Relaxed structures: P21/c LaTaO4(100) on Fd-3m Ge(110)

1 cell of LaTaO4(100) on 2 of Ge(110), with [010] along [001]; the film is strained by +2.6% and +1.7% in the plane and −1.7% along its normal. The learned potential PET-MAD placed the film on the substrate, for up to three pairs of terminations. DFT then relaxed up to 6 Å on each side of the interface, with the rest of the substrate held and the rest of the film rigid, and the same atoms of each slab alone.

The interface (44 Ge, 4 H, 12 La, 48 O and 12 Ta atoms), relaxed in r2SCAN+rVV10:
120
Lattice="0 5.658 0 -8.0016 0 0 0 0 57.6" pbc="T T F"
H -7.991 1.942 6.99
H -3.99 1.942 6.99
H -6 5.136 6.986
H -1.999 5.136 6.986
Ge -7.998 2.852 8.232
Ge -3.997 2.852 8.232
Ge -5.997 4.229 8.232
Ge -1.997 4.229 8.232
Ge -5.998 0.001 10.203
Ge -1.997 0.001 10.203
Ge -7.998 1.418 10.203
Ge -3.997 1.418 10.203
Ge -8 2.829 12.206
Ge -3.999 2.829 12.206
Ge -5.999 4.246 12.205
Ge -1.998 4.246 12.205
Ge -6.001 0 14.206
Ge -2 0 14.206
Ge -4.001 1.415 14.206
Ge 0 1.415 14.206
Ge -4.001 2.829 16.207
Ge 0 2.829 16.207
Ge -6.001 4.244 16.207
Ge -2 4.244 16.207
Ge -6.001 0 18.207
Ge -2 0 18.207
Ge -4.001 1.415 18.207
Ge 0 1.415 18.207
Ge -4.001 2.829 20.207
Ge 0 2.829 20.207
Ge -6.001 4.244 20.207
Ge -2 4.244 20.207
Ge -6.001 0 22.208
Ge -2 0 22.208
Ge -4.001 1.415 22.208
Ge 0 1.415 22.208
Ge -7.989 2.821 24.198
Ge -4.015 2.818 24.198
Ge -2.004 4.214 24.203
Ge -5.998 4.259 24.262
Ge -2.006 0.008 26.214
Ge -7.989 1.397 26.174
Ge -4.011 1.424 26.196
Ge -5.995 5.631 26.343
Ge -2.009 3.853 27.852
Ge -8 2.565 28.319
Ge -6.019 4.011 28.273
Ge -4.011 2.559 28.38
O -6.125 4.663 30.099
O -2.025 1.923 30.51
O -1.862 4.809 30.631
La -7.965 0.681 30.826
O -5.866 1.878 30.821
La -3.917 0.504 30.856
Ta -1.976 3.319 31.798
Ta -5.975 3.444 31.844
O -4.049 3.798 31.787
O -0.022 3.051 31.887
O -6.423 5.303 32.66
O -2.667 1.601 32.861
O -5.823 2.462 33.514
O -1.838 4.369 33.494
O -0.286 0.963 34.302
O -4.329 0.09 34.395
Ta -2.411 0.441 34.371
Ta -6.381 0.639 34.382
O -2.503 1.884 35.632
La -0.415 3.278 35.631
La -4.412 3.461 35.646
O -6.531 4.839 35.617
O -6.231 1.862 35.956
O -2.237 4.875 35.957
O -0.539 2.05 37.633
O -4.529 4.697 37.63
La -2.353 0.452 37.945
La -6.353 0.635 37.959
O -4.263 2.03 37.963
O -0.231 4.726 37.965
O -6.477 2.92 39.24
Ta -0.358 3.277 39.212
Ta -4.344 3.469 39.222
O -2.46 3.822 39.217
O -0.995 1.526 40.089
O -4.974 5.22 40.08
O -4.229 2.388 40.839
O -0.255 4.356 40.842
O -2.759 0.09 41.714
Ta -0.875 0.445 41.709
Ta -4.863 0.635 41.716
O -6.747 0.977 41.702
O -0.954 1.884 42.969
La -6.869 3.278 42.969
La -2.864 3.461 42.984
O -4.982 4.839 42.955
O -4.683 1.862 43.294
O -0.689 4.875 43.295
O -6.992 2.05 44.971
O -2.98 4.697 44.968
La -0.804 0.452 45.282
La -4.805 0.635 45.297
O -2.715 2.03 45.301
O -6.685 4.726 45.303
O -4.912 2.932 46.609
Ta -6.819 3.256 46.555
Ta -2.817 3.492 46.559
O -0.909 3.813 46.595
O -7.35 1.573 47.5
O -3.353 5.178 47.495
O -2.668 2.35 48.134
O -6.677 4.4 48.131
O -1.111 0.164 49.156
Ta -7.185 0.485 49.242
Ta -3.183 0.603 49.243
O -5.111 0.918 49.156
La -5.239 3.35 49.835
La -1.236 3.396 49.845
O -7.286 2.081 50.258
O -3.287 4.663 50.253
O -2.954 1.891 50.599
O -6.954 4.851 50.597

The strained slab of P21/c LaTaO4(100) alone (12 La, 48 O and 12 Ta atoms), relaxed in r2SCAN+rVV10:
72
Lattice="0 5.658 0 -8.0016 0 0 0 0 33.6" pbc="T T F"
O -2.303 1.943 6.679
O -6.306 4.683 6.675
O -5.969 1.793 7.01
O -1.968 4.835 7.015
La -4.048 0.434 7.417
La -0.042 0.534 7.423
Ta -2.122 3.246 8.029
Ta -6.122 3.381 8.028
O -0.15 2.93 8.115
O -4.15 3.699 8.114
O -2.606 1.475 9.132
O -6.591 5.154 9.127
O -5.911 2.326 9.772
O -1.908 4.295 9.78
O -4.337 0.07 10.67
Ta -2.227 0.396 10.71
Ta -6.228 0.573 10.714
O -0.336 0.898 10.653
O -2.507 1.83 11.964
La -0.419 3.224 11.964
La -4.416 3.408 11.979
O -6.535 4.785 11.95
O -6.236 1.808 12.289
O -2.241 4.821 12.29
O -0.543 1.996 13.966
O -4.533 4.643 13.963
La -2.357 0.398 14.277
La -6.357 0.582 14.292
O -4.268 1.977 14.296
O -0.235 4.673 14.298
Ta -0.362 3.223 15.545
O -6.481 2.866 15.573
Ta -4.348 3.416 15.555
O -2.464 3.768 15.55
O -0.999 1.472 16.422
O -4.978 5.166 16.413
O -4.233 2.335 17.172
O -0.259 4.303 17.175
O -2.763 0.036 18.047
Ta -0.879 0.391 18.042
Ta -4.867 0.581 18.049
O -6.752 0.923 18.035
O -0.959 1.83 19.302
La -6.873 3.224 19.302
La -2.868 3.408 19.317
O -4.986 4.785 19.288
O -4.687 1.808 19.627
O -0.693 4.821 19.628
O -6.996 1.996 21.304
O -2.985 4.643 21.301
La -0.809 0.398 21.615
La -4.809 0.582 21.63
O -2.719 1.977 21.633
O -6.689 4.673 21.636
O -4.916 2.878 22.942
Ta -6.824 3.202 22.888
Ta -2.822 3.438 22.892
O -0.913 3.759 22.928
O -7.354 1.519 23.833
O -3.357 5.124 23.827
O -2.672 2.296 24.466
O -6.681 4.346 24.464
O -1.115 0.11 25.489
O -5.115 0.865 25.488
Ta -7.189 0.431 25.575
Ta -3.188 0.549 25.576
La -5.243 3.296 26.168
La -1.24 3.343 26.178
O -7.29 2.027 26.591
O -3.291 4.609 26.586
O -2.958 1.838 26.932
O -6.958 4.797 26.93
